Relaxed structures: InAs/Al0.1875Ga0.8125As0.125Sb0.875 on InAs(001)

Each layer is strained to the substrate's lattice, and an alloy is one quasirandom cell.

A superlattice of the two layers (Al4As28Ga20In24Sb20), relaxed in r2SCAN:
96
Lattice="8.6069 0 0 0 8.6069 0 0 0 36.3791" pbc="T T T"
In 4.305 0.084 0.699
In 4.332 4.213 0.658
In 8.58 4.295 0.748
In 0.002 0.009 0.798
As 2.176 4.284 2.211
As 2.18 0.02 2.268
As 6.43 0.019 2.271
As 6.431 4.282 2.264
In 2.154 2.167 3.796
In 6.453 2.152 3.815
In 2.177 6.441 3.756
In 6.431 6.453 3.773
As 0.005 2.155 5.322
As 4.299 2.155 5.33
As 0.004 6.451 5.273
As 4.299 6.451 5.321
In 0 4.315 6.833
In 0.002 8.594 6.828
In 4.301 8.604 6.847
In 4.303 4.305 6.852
As 2.147 4.306 8.366
As 6.459 4.306 8.368
As 2.147 8.603 8.366
As 6.459 8.603 8.368
In 2.149 2.152 9.89
In 6.456 2.154 9.897
In 2.15 6.454 9.894
In 6.454 6.452 9.901
As 0.004 2.157 11.421
As 4.297 2.156 11.424
As 0.004 6.449 11.422
As 4.297 6.45 11.423
In 0 8.606 12.936
In 4.3 8.603 12.945
In 0.014 4.303 12.957
In 4.286 4.306 12.964
As 2.146 4.306 14.523
As 6.458 4.308 14.462
As 2.145 8.601 14.468
As 6.459 8.601 14.457
In 2.147 2.122 16.019
In 6.454 2.151 15.969
In 2.137 6.482 16.037
In 6.467 6.454 15.989
As 4.324 2.129 17.525
As 8.579 2.129 17.54
As 4.326 6.478 17.531
As 8.582 6.472 17.589
Ga 4.31 4.303 18.79
Ga 8.595 4.275 18.843
Ga 4.391 0.001 18.889
Al 8.495 0.023 18.906
Sb 2.165 0.017 20.337
As 6.433 0.023 20.34
Sb 2.175 4.282 20.329
Sb 6.428 4.289 20.339
Ga 6.441 6.55 21.737
Ga 6.366 2.067 21.821
Ga 2.161 6.452 21.813
Ga 2.256 2.147 21.892
As 4.322 2.139 23.304
Sb 8.601 2.143 23.304
Sb 4.318 6.463 23.312
Sb 8.59 6.465 23.296
Ga 4.32 4.203 24.743
Al 4.306 0.111 24.757
Ga 8.598 4.303 24.819
Al 0.002 0.002 24.852
Sb 2.176 0.018 26.348
Sb 6.434 0.017 26.348
Sb 2.171 4.289 26.336
Sb 6.44 4.283 26.326
Ga 6.437 6.444 27.85
Ga 2.152 2.142 27.902
Ga 6.457 2.16 27.88
Ga 2.173 6.469 27.882
Sb 4.321 2.14 29.417
Sb 8.592 2.141 29.417
Sb 4.324 6.47 29.417
Sb 8.589 6.467 29.41
Ga 4.305 4.305 30.906
Ga 8.605 4.292 30.926
Ga 4.398 0.002 30.984
Al 8.491 0.015 31.016
Sb 2.171 0.016 32.437
As 6.429 0.024 32.443
Sb 2.168 4.287 32.446
Sb 6.44 4.295 32.438
Ga 6.446 6.557 33.846
Ga 6.367 2.066 33.932
Ga 2.15 6.461 33.932
Ga 2.265 2.141 34.009
As 4.333 2.128 35.396
Sb 8.6 2.128 35.395
Sb 4.322 6.472 35.399
Sb 8.58 6.48 35.404
